Relaxed point defects in ZnIn2SnN4 (I-42m)

Each is one defect in a periodic cell, named by the atoms that it adds and removes. Nearby atoms may have rearranged, and its site needn't be the most stable one. Unless it was free, the lattice is the bulk crystal's, which may come from another functional.

Zn in place of one In atom (In15N32Sn8Zn9, charge -1), loosely relaxed in r2SCAN+rVV10:
64
Lattice="-9.7202 0 0 0 -9.7202 0 -4.8601 -4.8601 9.7635" pbc="T T T"
Zn -9.729 -9.687 0.026
Zn -4.857 -9.704 0.002
Sn -7.336 -7.281 0.029
Sn -2.385 -7.297 0.028
Zn -9.714 -4.884 0.029
Zn -4.866 -4.871 0.006
Sn -7.293 -2.428 0.008
Sn -2.427 -2.427 0.008
N -6.077 -8.507 1.142
N -3.642 -6.069 1.142
N -8.514 -1.207 1.149
N -1.144 -8.456 1.199
N -8.576 -6.121 1.197
N -6.08 -3.66 1.159
N -1.207 -3.648 1.153
N -3.642 -1.196 1.154
In -7.332 -9.674 2.446
In -2.39 -9.679 2.427
Zn -9.723 -7.287 2.432
In -4.86 -7.288 2.427
In -7.333 -4.899 2.429
In -2.39 -4.902 2.448
In -9.72 -2.427 2.449
In -4.86 -2.427 2.438
N -10.939 -10.93 3.731
N -6.092 -10.926 3.715
N -3.642 -8.498 3.724
N -8.56 -8.429 3.671
N -10.883 -6.148 3.677
N -6.078 -6.08 3.724
N -3.628 -3.65 3.717
N -8.502 -3.647 3.733
Sn -9.714 -9.67 4.846
Zn -12.123 -7.28 4.849
Zn -7.322 -7.294 4.847
Sn -9.728 -4.905 4.848
Zn -7.304 -12.141 4.869
Sn -4.863 -9.715 4.87
Sn -4.86 -4.861 4.87
Zn -12.138 -2.432 4.869
N -8.514 -10.92 6.018
N -3.639 -10.94 6.019
N -10.946 -8.495 6.037
N -6.089 -8.494 6.02
N -8.496 -6.082 6.039
N -3.635 -6.081 6.023
N -10.928 -3.654 6.017
N -6.083 -3.634 6.017
In -9.72 -12.148 7.318
In -4.86 -12.149 7.313
In -12.149 -9.722 7.32
In -7.294 -9.72 7.319
In -9.72 -7.29 7.326
In -4.861 -7.289 7.319
In -12.145 -4.857 7.318
In -7.29 -4.853 7.319
N -13.371 -13.373 8.6
N -8.492 -13.356 8.617
N -10.946 -10.944 8.619
N -6.066 -10.926 8.601
N -13.371 -8.513 8.615
N -8.51 -8.511 8.62
N -10.928 -6.069 8.618
N -6.068 -6.065 8.615

Sn in place of one N atom (In16N31Sn9Zn8, charge +1), loosely relaxed in r2SCAN+rVV10:
64
Lattice="-9.7202 0 0 0 -9.7202 0 -4.8601 -4.8601 9.7635" pbc="T T T"
Zn -0.015 -9.719 0.01
Sn -7.312 -7.31 0.01
Sn -7.255 -2.419 0.049
N -8.52 -5.979 1.031
N -6.002 -8.506 1.087
N -1.3 -8.525 1.059
N -3.666 -6.084 1.068
N -1.233 -3.613 1.119
N -3.661 -1.208 1.134
N -6.046 -3.662 1.163
N -8.486 -1.159 1.194
In -9.973 -7.07 2.167
In -2.526 -4.791 2.347
In -7.102 -9.764 2.403
In -2.431 -9.731 2.428
In -4.808 -7.297 2.403
In -7.298 -4.878 2.422
In -9.723 -2.426 2.429
In -4.852 -2.424 2.425
N -11.001 -11.008 3.719
N -3.658 -8.536 3.724
N -11.126 -6.012 3.677
N -5.886 -5.932 3.674
N -8.521 -3.672 3.708
N -3.596 -3.552 3.699
N -6.058 -11.003 3.785
Sn -8.439 -7.977 4.054
Sn -9.794 -4.888 4.789
Sn -4.798 -9.792 4.908
Zn -2.484 -7.298 4.872
Sn -4.745 -4.718 4.891
Zn -12.147 -2.461 4.91
Zn -7.345 -2.453 4.887
Sn -9.946 -9.873 5.063
Zn -6.464 -7.055 5.13
N -8.511 -6.297 5.8
N -3.654 -6.055 6.033
N -10.947 -3.704 6.02
N -6.11 -3.652 6.018
N -8.55 -11.042 6.097
N -3.635 -11.023 6.085
N -11.154 -8.539 6.138
N -5.895 -8.566 6.18
In -7.296 -4.938 7.234
In -9.775 -12.234 7.35
In -7.328 -9.736 7.288
In -9.794 -7.358 7.295
In -12.152 -4.872 7.345
In -4.904 -12.187 7.361
In -12.258 -9.775 7.45
In -4.743 -7.248 7.442
N -8.534 -13.497 8.524
N -13.383 -13.398 8.627
N -10.94 -10.974 8.623
N -6.111 -10.936 8.597
N -8.529 -8.512 8.575
N -10.922 -6.09 8.604
N -6.089 -6.063 8.595
N -13.362 -8.48 8.72
Sn -7.379 -12.194 9.65
Zn -9.747 -9.726 9.724
Zn -4.932 -9.672 9.72
Sn -7.324 -7.278 9.726
Zn -9.708 -4.902 9.731

Sn in place of one N atom (In16N31Sn9Zn8, charge +3), loosely relaxed in r2SCAN+rVV10:
64
Lattice="-9.7202 0 0 0 -9.7202 0 -4.8601 -4.8601 9.7635" pbc="T T T"
Zn -4.881 -4.851 0.04
Sn -7.284 -2.451 0.031
Sn -2.448 -2.421 0.016
Zn -4.918 -9.755 0.111
N -8.419 -5.905 1.02
N -1.278 -8.533 1.1
N -1.228 -3.73 1.077
N -8.556 -1.23 1.112
N -3.699 -6.114 1.154
N -6.053 -3.636 1.184
N -3.639 -1.2 1.181
N -6.192 -8.545 1.263
In -9.922 -6.965 1.901
In -9.76 -2.499 2.323
In -2.523 -4.829 2.39
In -7.406 -9.823 2.531
In -2.412 -9.734 2.487
In -4.884 -7.335 2.453
In -7.266 -4.829 2.474
In -4.857 -2.4 2.453
N -11.015 -11.117 3.693
N -3.645 -8.511 3.748
N -6.006 -6.016 3.734
N -8.483 -3.568 3.713
N -3.633 -3.622 3.723
N -6.067 -10.95 3.773
N -10.929 -6.011 3.758
Sn -9.327 -7.451 4.467
Sn -9.495 -10.208 4.726
Zn -2.52 -12.142 4.907
Sn -4.86 -9.724 4.899
Zn -2.549 -7.275 4.864
Sn -4.779 -4.815 4.911
Sn -9.797 -4.58 4.887
Zn -7.183 -2.491 4.92
Zn -6.829 -7.028 5.14
N -10.66 -8.516 5.826
N -8.619 -6.053 5.997
N -3.636 -10.907 6.061
N -6.08 -8.517 6.09
N -3.619 -6.089 6.058
N -6.04 -3.682 6.076
N -11.042 -3.569 6.106
N -8.411 -11.153 6.175
In -12.052 -9.718 7.248
In -9.761 -12.197 7.424
In -4.85 -12.133 7.356
In -7.321 -9.744 7.361
In -4.82 -7.28 7.378
In -12.176 -4.867 7.383
In -7.284 -4.841 7.365
In -9.747 -7.294 7.487
N -13.265 -8.501 8.531
N -13.379 -13.353 8.648
N -6.093 -10.961 8.645
N -10.912 -10.899 8.627
N -8.513 -8.53 8.65
N -6.087 -6.088 8.609
N -8.594 -13.482 8.652
N -10.955 -6.056 8.668
Zn -4.838 -9.648 9.606
Sn -7.404 -12.182 9.706
Zn -4.87 -4.866 9.739
Sn -12.124 -12.147 9.759

Sn in place of one N atom (In16N31Sn9Zn8, charge +5), loosely relaxed in r2SCAN+rVV10:
64
Lattice="-9.7202 0 0 0 -9.7202 0 -4.8601 -4.8601 9.7635" pbc="T T T"
Zn -4.866 -4.841 0.043
Sn -7.293 -2.424 0.043
Sn -2.42 -2.423 0.035
Zn -4.867 -0.038 0.068
N -8.403 -5.929 1.035
N -1.287 -8.541 1.065
N -3.661 -6.094 1.143
N -1.195 -3.701 1.132
N -6.078 -8.479 1.176
N -6.055 -3.623 1.172
N -8.548 -1.166 1.151
N -3.642 -1.208 1.174
In -9.91 -7.006 1.85
In -7.198 -9.808 2.346
In -2.456 -9.685 2.435
In -4.852 -7.284 2.448
In -2.475 -4.848 2.39
In -9.719 -2.46 2.363
In -4.846 -2.417 2.45
In -7.265 -4.812 2.459
N -11.043 -11.058 3.644
N -3.652 -8.499 3.742
N -6.031 -6.017 3.719
N -3.616 -3.654 3.711
N -8.476 -3.568 3.718
N -6.096 -10.915 3.761
N -10.781 -6.156 3.761
Sn -9.362 -7.612 4.542
Sn -4.85 -9.72 4.898
Zn -2.586 -7.288 4.888
Sn -4.811 -4.812 4.899
Sn -9.741 -4.639 4.88
Zn -7.227 -2.453 4.893
Zn -2.549 -2.464 4.896
Sn -9.942 -10.272 5.089
Zn -6.808 -7.074 5.104
N -10.794 -8.496 5.947
N -8.615 -6.151 5.945
N -3.624 -6.064 6.041
N -6.074 -3.657 6.045
N -8.439 -11.07 6.13
N -3.626 -10.92 6.051
N -6.052 -8.521 6.093
N -10.996 -3.573 6.056
In -4.867 -12.142 7.343
In -7.251 -4.88 7.334
In -9.742 -12.24 7.447
In -12.174 -9.728 7.377
In -7.303 -9.708 7.366
In -4.817 -7.261 7.368
In -12.173 -4.846 7.355
In -9.743 -7.28 7.553
N -8.545 -13.5 8.61
N -13.372 -13.345 8.634
N -10.887 -10.896 8.61
N -6.088 -10.946 8.629
N -13.325 -8.466 8.6
N -6.073 -6.089 8.618
N -8.493 -8.524 8.668
N -10.973 -6.026 8.67
Zn -4.866 -9.643 9.65
Sn -7.393 -12.171 9.679
Sn -12.11 -12.137 9.731
Zn -4.867 -4.855 9.723

Sn in place of one N atom (In16N31Sn9Zn8, charge -1), loosely relaxed in r2SCAN+rVV10:
64
Lattice="-9.7202 0 0 0 -9.7202 0 -4.8601 -4.8601 9.7635" pbc="T T T"
Zn -9.734 -9.709 0.033
Sn -7.302 -7.278 0.046
N -5.965 -8.501 1.048
N -1.316 -8.496 1.074
N -8.526 -5.955 1.069
N -1.241 -3.632 1.145
N -8.529 -1.309 1.054
N -3.654 -1.219 1.139
N -3.707 -6.035 1.178
N -6.064 -3.676 1.176
In -7.126 -9.921 2.208
In -9.925 -7.112 2.243
In -2.451 -9.71 2.44
In -2.483 -4.808 2.435
In -4.82 -2.467 2.431
In -9.738 -2.416 2.445
In -4.905 -7.283 2.481
In -7.309 -4.866 2.482
N -11.061 -11.029 3.724
N -6.027 -11.033 3.738
N -3.666 -8.501 3.741
N -11.039 -6.014 3.747
N -8.53 -3.636 3.743
N -3.606 -3.593 3.743
Sn -8.247 -8.282 3.801
N -5.958 -5.925 3.775
Zn -2.479 -12.16 4.931
Zn -7.315 -12.147 4.897
Sn -4.897 -9.719 4.885
Zn -2.46 -7.286 4.9
Sn -9.754 -4.849 4.896
Sn -4.774 -4.748 4.941
Sn -9.906 -9.864 4.986
Zn -6.98 -6.881 5.254
N -8.552 -11.034 6.104
N -3.691 -10.95 6.051
N -11.073 -8.519 6.108
N -5.996 -8.478 6.141
N -3.627 -6.044 6.072
N -10.992 -3.647 6.055
N -6.072 -3.596 6.068
N -8.52 -5.922 6.176
In -7.338 -9.71 7.279
In -9.736 -7.307 7.273
In -9.783 -12.196 7.371
In -4.883 -12.116 7.389
In -12.226 -9.763 7.365
In -4.799 -7.25 7.393
In -12.147 -4.857 7.391
In -7.258 -4.756 7.413
N -8.548 -13.358 8.636
N -10.96 -10.932 8.63
N -6.134 -10.898 8.624
N -13.391 -8.535 8.627
N -8.537 -8.508 8.596
N -10.927 -6.112 8.622
N -6.073 -6.054 8.631
N -13.385 -13.356 8.656
Sn -7.397 -12.097 9.749
Zn -9.748 -9.716 9.75
Zn -4.924 -9.666 9.731
Sn -12.128 -7.38 9.736
Sn -7.309 -7.288 9.738
Zn -9.685 -4.903 9.721

Sn in place of one N atom (In16N31Sn9Zn8, charge +2, atomic moments summing to 0.7 μB), loosely relaxed in r2SCAN+rVV10:
64
Lattice="-9.7202 0 0 0 -9.7202 0 -4.8601 -4.8601 9.7635" pbc="T T T"
Sn -7.265 -2.433 0.04
N -8.495 -5.959 1.013
N -6.031 -8.499 1.111
N -1.286 -8.532 1.066
N -3.664 -6.091 1.075
N -1.234 -3.629 1.121
N -3.657 -1.2 1.148
N -6.048 -3.658 1.165
N -8.517 -1.177 1.17
In -9.949 -7.041 2.084
In -7.157 -9.778 2.355
In -2.424 -9.726 2.442
In -4.805 -7.301 2.404
In -7.291 -4.869 2.427
In -2.512 -4.814 2.357
In -9.733 -2.438 2.425
In -4.86 -2.413 2.427
N -10.982 -10.999 3.725
N -3.66 -8.533 3.729
N -11.061 -6.065 3.679
N -5.886 -5.934 3.671
N -8.517 -3.666 3.708
N -3.587 -3.555 3.69
N -6.101 -10.961 3.768
Sn -8.49 -7.884 4.133
Sn -9.79 -4.863 4.799
Sn -4.808 -9.79 4.898
Zn -2.48 -7.314 4.88
Sn -4.736 -4.714 4.891
Zn -12.148 -2.451 4.907
Zn -7.338 -2.457 4.886
Sn -9.907 -9.908 5.083
Zn -6.425 -7.023 5.145
N -8.531 -6.289 5.814
N -3.651 -6.066 6.025
N -10.958 -3.7 6.021
N -6.108 -3.656 6.014
N -8.527 -11.064 6.116
N -3.645 -11.018 6.072
N -11.118 -8.545 6.122
N -5.939 -8.567 6.152
In -7.295 -4.934 7.243
In -7.332 -9.742 7.314
In -9.798 -7.356 7.322
In -12.158 -4.879 7.347
In -9.773 -12.247 7.359
In -4.905 -12.186 7.356
In -12.244 -9.78 7.425
In -4.754 -7.256 7.435
N -8.537 -13.506 8.541
N -13.384 -13.394 8.623
N -10.929 -10.969 8.616
N -6.108 -10.945 8.606
N -8.531 -8.512 8.589
N -10.93 -6.086 8.616
N -6.096 -6.076 8.59
N -13.359 -8.49 8.691
Sn -7.379 -12.2 9.655
Zn -9.744 -9.725 9.734
Zn -4.931 -9.665 9.704
Sn -7.327 -7.28 9.741
Zn -9.713 -4.906 9.748
Zn -4.884 -4.865 9.748
Sn -12.164 -12.163 9.754

Sn in place of one N atom (In16N31Sn9Zn8, charge +4, atomic moments summing to 0.7 μB), loosely relaxed in r2SCAN+rVV10:
64
Lattice="-9.7202 0 0 0 -9.7202 0 -4.8601 -4.8601 9.7635" pbc="T T T"
Zn -4.877 -4.843 0.042
Sn -7.285 -2.435 0.039
Sn -2.443 -2.418 0.025
Zn -4.898 -9.759 0.083
N -8.41 -5.907 1.023
N -1.288 -8.537 1.082
N -3.686 -6.107 1.144
N -1.219 -3.717 1.098
N -8.56 -1.199 1.133
N -6.141 -8.514 1.217
N -6.056 -3.628 1.182
N -3.644 -1.199 1.18
In -9.927 -6.969 1.85
In -9.745 -2.487 2.339
In -7.31 -9.811 2.436
In -4.869 -7.312 2.447
In -2.508 -4.839 2.385
In -2.433 -9.713 2.465
In -7.265 -4.82 2.47
In -4.858 -2.402 2.451
N -11.032 -11.097 3.675
N -3.654 -8.509 3.746
N -6.012 -6.014 3.726
N -8.486 -3.57 3.721
N -3.624 -3.631 3.715
N -6.093 -10.928 3.77
N -10.867 -6.08 3.754
Sn -9.334 -7.512 4.503
Zn -2.53 -12.159 4.911
Sn -9.677 -10.241 4.9
Sn -4.86 -9.723 4.905
Zn -2.564 -7.285 4.873
Sn -4.786 -4.814 4.905
Sn -9.769 -4.622 4.893
Zn -7.198 -2.484 4.91
Zn -6.812 -7.043 5.129
N -10.718 -8.52 5.88
N -8.606 -6.099 5.978
N -3.638 -10.915 6.058
N -6.067 -8.517 6.098
N -3.618 -6.079 6.051
N -6.048 -3.675 6.063
N -11.023 -3.58 6.083
N -8.402 -11.136 6.177
In -12.102 -9.717 7.295
In -9.761 -12.216 7.432
In -4.858 -12.137 7.353
In -7.309 -9.724 7.375
In -4.818 -7.269 7.377
In -12.176 -4.86 7.376
In -7.265 -4.858 7.352
In -9.744 -7.293 7.501
N -8.576 -13.491 8.625
N -13.376 -13.347 8.645
N -6.089 -10.955 8.643
N -10.901 -10.893 8.617
N -13.288 -8.482 8.563
N -6.081 -6.087 8.616
N -8.508 -8.524 8.659
N -10.96 -6.049 8.663
Zn -4.85 -9.641 9.624
Sn -7.404 -12.179 9.689
Sn -12.117 -12.134 9.743
Zn -4.872 -4.857 9.732

Sn in place of one Zn atom (In16N32Sn9Zn7, charge +2), loosely relaxed in r2SCAN+rVV10:
64
Lattice="-9.7202 0 0 0 -9.7202 0 -4.8601 -4.8601 9.7635" pbc="T T T"
Sn 0 -9.719 0.001
Sn -7.253 -7.254 0.026
Zn 0 -4.859 -0.001
Sn -2.466 -2.467 0.025
Zn -4.86 0.001 -0.001
N -6.069 -8.519 1.148
N -8.517 -6.07 1.146
N -1.201 -3.65 1.148
N -3.65 -1.203 1.146
N -1.217 -8.502 1.157
N -3.655 -6.066 1.156
N -6.065 -3.656 1.159
N -8.501 -1.218 1.156
In -4.861 -7.287 2.449
In -7.286 -4.863 2.45
In -2.433 -4.859 2.449
In -4.857 -2.434 2.45
In -7.252 -9.702 2.484
In -2.466 -9.741 2.483
In -9.699 -7.254 2.484
In -9.738 -2.467 2.484
N -6.074 -10.951 3.737
N -10.934 -10.937 3.73
N -8.502 -8.506 3.73
N -3.641 -8.493 3.736
N -10.947 -6.078 3.736
N -6.08 -6.084 3.733
N -8.489 -3.645 3.737
N -3.635 -3.639 3.734
Zn -7.292 -12.148 4.885
Sn -9.719 -9.72 4.89
Sn -4.86 -9.719 4.883
Zn -12.149 -7.29 4.884
Zn -7.289 -7.287 4.876
Sn -9.72 -4.859 4.883
Sn -4.86 -4.86 4.875
Zn -2.432 -2.43 4.877
N -8.496 -10.944 6.03
N -3.63 -10.938 6.026
N -10.944 -8.496 6.027
N -6.091 -8.5 6.024
N -8.501 -6.09 6.026
N -3.642 -6.077 6.032
N -10.94 -3.629 6.024
N -6.078 -3.642 6.03
In -9.719 -12.147 7.313
In -4.881 -12.112 7.278
In -12.145 -9.718 7.313
In -7.294 -9.721 7.313
In -9.721 -7.294 7.313
In -4.838 -7.328 7.279
In -12.112 -4.881 7.279
In -7.327 -4.838 7.279
N -13.365 -13.364 8.603
N -8.509 -13.376 8.615
N -10.928 -10.929 8.605
N -6.064 -10.931 8.615
N -13.374 -8.51 8.615
N -8.51 -8.512 8.604
N -10.929 -6.065 8.615
N -6.075 -6.076 8.603
Sn -7.328 -12.112 9.739
Sn -12.11 -7.329 9.739
Zn -9.721 -9.719 9.761

Sn in place of one In atom (In15N32Sn9Zn8, charge +1), relaxed in r2SCAN+rVV10:
64
Lattice="-9.7202 0 0 0 -9.7202 0 -4.8601 -4.8601 9.7635" pbc="T T T"
N -6.068 -8.509 1.149
N -3.654 -6.066 1.146
N -6.076 -3.653 1.146
N -8.515 -1.206 1.148
N -3.647 -1.201 1.144
N -1.184 -8.466 1.19
N -8.538 -6.11 1.188
N -1.207 -3.648 1.151
In -7.28 -9.73 2.425
In -2.441 -9.731 2.45
Sn -9.721 -7.288 2.435
In -4.859 -7.289 2.436
In -7.279 -4.847 2.449
In -2.442 -4.847 2.425
In -9.72 -2.428 2.44
In -4.861 -2.427 2.436
N -10.938 -10.94 3.728
N -6.083 -10.933 3.728
N -8.545 -8.474 3.681
N -3.638 -8.497 3.725
N -10.895 -6.104 3.682
N -6.079 -6.082 3.724
N -8.5 -3.639 3.728
N -3.635 -3.644 3.728
Zn -7.29 -12.146 4.878
Sn -9.738 -9.724 4.889
Sn -4.861 -9.715 4.879
Zn -7.283 -7.271 4.881
Zn -2.438 -7.303 4.883
Sn -9.702 -4.852 4.89
Sn -4.86 -4.861 4.879
Zn -2.433 -2.427 4.877
N -8.499 -10.93 6.023
N -3.639 -10.937 6.024
N -10.942 -8.491 6.03
N -6.091 -8.491 6.018
N -8.499 -6.088 6.031
N -3.63 -6.084 6.02
N -10.942 -3.645 6.02
N -6.083 -3.639 6.021
In -9.721 -12.148 7.318
In -4.861 -12.149 7.309
In -12.156 -9.718 7.319
In -7.289 -9.713 7.321
In -9.721 -7.29 7.331
In -4.861 -7.288 7.319
In -12.15 -4.863 7.32
In -7.286 -4.858 7.318
N -13.376 -13.369 8.607
N -8.501 -13.368 8.615
N -10.94 -10.93 8.616
N -6.063 -10.929 8.608
N -13.375 -8.517 8.617
N -8.507 -8.509 8.615
N -10.932 -6.069 8.615
N -6.065 -6.06 8.617
Sn -12.145 -12.167 9.751
Sn -7.298 -12.13 9.751
Zn -9.723 -9.715 9.758
Zn -4.876 -9.709 9.757
Sn -12.155 -7.288 9.761
Sn -7.287 -7.286 9.762
Zn -14.568 -4.864 9.755
Zn -9.721 -4.858 9.758

In in place of one N atom (In17N31Sn8Zn8, charge +2), loosely relaxed in r2SCAN+rVV10:
64
Lattice="-9.7202 0 0 0 -9.7202 0 -4.8601 -4.8601 9.7635" pbc="T T T"
Sn -7.275 -2.437 0.034
Zn -4.876 -0.06 0.04
N -8.438 -5.897 0.936
N -1.293 -8.54 1.05
N -3.678 -6.094 1.116
N -1.228 -3.673 1.112
N -6.088 -8.51 1.165
N -6.052 -3.646 1.171
N -8.547 -1.199 1.152
N -3.644 -1.209 1.17
In -9.866 -7.037 1.918
In -7.3 -9.744 2.402
In -4.831 -7.317 2.43
In -7.284 -4.871 2.427
In -2.477 -4.859 2.391
In -9.741 -2.471 2.402
In -4.872 -2.403 2.442
In -2.408 -9.727 2.457
N -10.989 -11.046 3.721
N -6.13 -10.918 3.75
N -3.647 -8.529 3.732
N -10.928 -6.137 3.684
N -5.957 -5.994 3.703
N -8.494 -3.647 3.706
N -3.608 -3.599 3.689
In -8.799 -7.701 4.201
Sn -9.768 -4.806 4.823
Sn -4.839 -9.755 4.888
Zn -2.449 -7.334 4.869
Sn -4.748 -4.778 4.889
Zn -7.272 -2.482 4.883
Zn -2.472 -2.454 4.902
Sn -9.761 -10.038 5.016
Zn -6.641 -6.972 5.209
N -8.532 -6.192 5.912
N -10.953 -8.562 6.02
N -3.611 -6.09 6.01
N -10.983 -3.677 6.022
N -6.072 -3.676 6.029
N -3.656 -10.978 6.056
N -6.015 -8.54 6.105
N -8.455 -11.141 6.155
In -12.172 -9.752 7.347
In -7.326 -9.746 7.33
In -12.158 -4.888 7.348
In -7.292 -4.885 7.306
In -9.773 -12.262 7.373
In -4.884 -12.171 7.351
In -9.773 -7.346 7.361
In -4.777 -7.263 7.382
N -8.569 -13.504 8.596
N -13.373 -13.387 8.623
N -6.102 -10.955 8.619
N -10.901 -10.945 8.595
N -13.324 -8.478 8.61
N -8.521 -8.523 8.611
N -10.933 -6.085 8.628
N -6.089 -6.094 8.59
Zn -4.902 -9.636 9.642
Sn -12.128 -12.152 9.728
Sn -7.403 -12.188 9.672
Zn -4.884 -4.876 9.729
Zn -9.74 -9.717 9.761
Sn -7.319 -7.289 9.759

In in place of one N atom (In17N31Sn8Zn8, charge +4), loosely relaxed in r2SCAN+rVV10:
64
Lattice="-9.7202 0 0 0 -9.7202 0 -4.8601 -4.8601 9.7635" pbc="T T T"
Zn -4.868 -4.836 0.034
Sn -2.434 -2.423 0.024
Sn -7.282 -2.398 0.056
Zn -4.889 -0.04 0.075
N -8.414 -5.931 1.027
N -1.296 -8.538 1.051
N -3.669 -6.088 1.143
N -1.208 -3.694 1.124
N -6.101 -8.498 1.198
N -6.054 -3.621 1.172
N -8.546 -1.161 1.171
N -3.647 -1.206 1.171
In -9.933 -6.997 1.856
In -7.301 -9.728 2.444
In -2.449 -9.695 2.433
In -4.849 -7.294 2.447
In -2.472 -4.849 2.403
In -9.723 -2.47 2.367
In -7.263 -4.817 2.452
In -4.869 -2.394 2.452
N -11.044 -11.069 3.656
N -3.641 -8.502 3.744
N -10.808 -6.141 3.725
N -6.022 -6.017 3.718
N -8.481 -3.588 3.722
N -3.629 -3.638 3.705
N -6.109 -10.899 3.765
In -9.249 -7.657 4.485
Sn -4.842 -9.722 4.903
Zn -2.512 -7.299 4.875
Sn -4.801 -4.811 4.899
Sn -9.73 -4.704 4.88
Zn -7.233 -2.458 4.893
Zn -2.536 -2.472 4.902
Sn -9.934 -10.233 5.081
Zn -6.805 -7.046 5.136
N -10.83 -8.52 5.969
N -8.562 -6.134 5.971
N -3.611 -6.077 6.027
N -6.066 -3.657 6.049
N -10.986 -3.605 6.043
N -8.448 -11.074 6.128
N -3.624 -10.926 6.06
N -6.037 -8.516 6.1
In -4.865 -12.141 7.348
In -7.262 -4.874 7.338
In -9.751 -12.245 7.426
In -12.16 -9.719 7.376
In -7.309 -9.704 7.355
In -4.803 -7.258 7.374
In -12.169 -4.855 7.351
In -9.742 -7.286 7.479
N -8.56 -13.491 8.617
N -13.37 -13.352 8.633
N -10.889 -10.909 8.614
N -6.094 -10.94 8.623
N -13.314 -8.456 8.616
N -8.506 -8.517 8.65
N -6.073 -6.088 8.617
N -10.957 -6.039 8.65
Zn -4.869 -9.637 9.65
Sn -7.401 -12.162 9.677
Sn -12.109 -12.145 9.737
Zn -4.866 -4.86 9.728

In in place of one N atom (In17N31Sn8Zn8, charge +3, atomic moments summing to 0.7 μB), loosely relaxed in r2SCAN+rVV10:
64
Lattice="-9.7202 0 0 0 -9.7202 0 -4.8601 -4.8601 9.7635" pbc="T T T"
Zn -4.869 -4.852 0.017
Sn -7.274 -2.424 0.032
Sn -2.439 -2.434 0.003
Zn -4.89 -0.055 0.064
N -1.289 -8.551 1.038
N -8.413 -5.921 0.975
N -3.671 -6.103 1.125
N -1.211 -3.705 1.094
N -8.542 -1.19 1.145
N -6.119 -8.522 1.194
N -6.051 -3.637 1.163
N -3.642 -1.218 1.162
In -9.88 -7.036 1.871
In -2.425 -9.72 2.432
In -4.845 -7.318 2.43
In -2.468 -4.865 2.387
In -7.266 -4.848 2.433
In -9.726 -2.491 2.352
In -4.864 -2.407 2.441
In -7.332 -9.748 2.454
N -11.026 -11.093 3.662
N -3.638 -8.521 3.728
N -10.859 -6.128 3.706
N -6.001 -6.025 3.704
N -8.48 -3.613 3.705
N -3.619 -3.639 3.69
N -6.106 -10.92 3.751
In -9.171 -7.655 4.41
Sn -4.841 -9.739 4.887
Zn -2.487 -7.32 4.863
Sn -4.775 -4.822 4.881
Sn -9.746 -4.73 4.854
Zn -7.221 -2.49 4.879
Zn -2.513 -2.473 4.892
Sn -9.773 -10.205 4.971
Zn -6.785 -7.031 5.142
N -10.806 -8.551 5.924
N -3.628 -10.943 6.046
N -8.553 -6.139 5.958
N -3.603 -6.096 6.014
N -6.049 -3.682 6.035
N -10.986 -3.627 6.035
N -8.42 -11.139 6.147
N -6.037 -8.529 6.084
In -4.859 -12.155 7.335
In -12.124 -9.729 7.319
In -7.31 -9.731 7.337
In -12.161 -4.877 7.34
In -7.266 -4.878 7.326
In -9.75 -12.259 7.406
In -9.746 -7.315 7.428
In -4.795 -7.276 7.359
N -8.561 -13.507 8.615
N -13.364 -13.371 8.617
N -6.089 -10.955 8.609
N -10.887 -10.924 8.594
N -13.295 -8.479 8.579
N -8.508 -8.53 8.627
N -10.943 -6.065 8.632
N -6.073 -6.102 8.594
Zn -4.865 -9.647 9.622
Sn -12.108 -12.153 9.722
Sn -7.391 -12.179 9.67
Zn -4.866 -4.877 9.713

In in place of one N atom (In17N31Sn8Zn8, charge +1, atomic moments summing to 0.7 μB), loosely relaxed in r2SCAN+rVV10:
64
Lattice="-9.7202 0 0 0 -9.7202 0 -4.8601 -4.8601 9.7635" pbc="T T T"
Sn -7.264 -2.427 0.04
N -8.488 -5.951 0.993
N -6.018 -8.506 1.097
N -1.297 -8.539 1.052
N -3.671 -6.085 1.089
N -1.231 -3.629 1.124
N -3.655 -1.208 1.149
N -6.05 -3.66 1.161
N -8.51 -1.178 1.171
In -9.909 -7.084 2.091
In -7.207 -9.716 2.39
In -2.422 -9.73 2.442
In -4.82 -7.304 2.415
In -7.295 -4.873 2.423
In -2.49 -4.83 2.37
In -9.727 -2.435 2.43
In -4.871 -2.409 2.431
N -11.006 -11.026 3.727
N -3.655 -8.532 3.727
N -11.035 -6.076 3.671
N -5.906 -5.942 3.686
N -8.51 -3.666 3.707
N -3.597 -3.568 3.684
N -6.109 -10.954 3.758
In -8.482 -7.917 4.107
Sn -9.765 -4.884 4.802
Sn -4.825 -9.776 4.888
Zn -2.461 -7.323 4.88
Sn -4.737 -4.726 4.893
Zn -7.332 -2.455 4.888
Zn -2.442 -2.463 4.905
Sn -9.903 -9.92 5.062
Zn -6.521 -6.964 5.193
N -8.492 -6.251 5.855
N -3.637 -6.068 6.021
N -10.954 -3.712 6.011
N -6.097 -3.652 6.021
N -8.526 -11.079 6.116
N -3.657 -11.008 6.065
N -11.111 -8.551 6.123
N -5.97 -8.547 6.129
In -7.341 -9.743 7.302
In -9.779 -7.359 7.304
In -12.147 -4.884 7.345
In -7.293 -4.908 7.266
In -9.778 -12.251 7.352
In -4.9 -12.18 7.362
In -12.245 -9.78 7.42
In -4.76 -7.257 7.413
N -8.542 -13.495 8.555
N -13.376 -13.395 8.62
N -10.928 -10.967 8.61
N -6.111 -10.936 8.603
N -8.527 -8.514 8.592
N -10.918 -6.095 8.609
N -6.093 -6.078 8.59
N -13.364 -8.484 8.687
Sn -7.382 -12.186 9.664
Zn -9.743 -9.724 9.735
Zn -4.928 -9.655 9.705
Sn -7.322 -7.283 9.742
Zn -4.879 -4.873 9.749
Sn -12.154 -12.165 9.754
Zn -9.711 -4.911 9.752
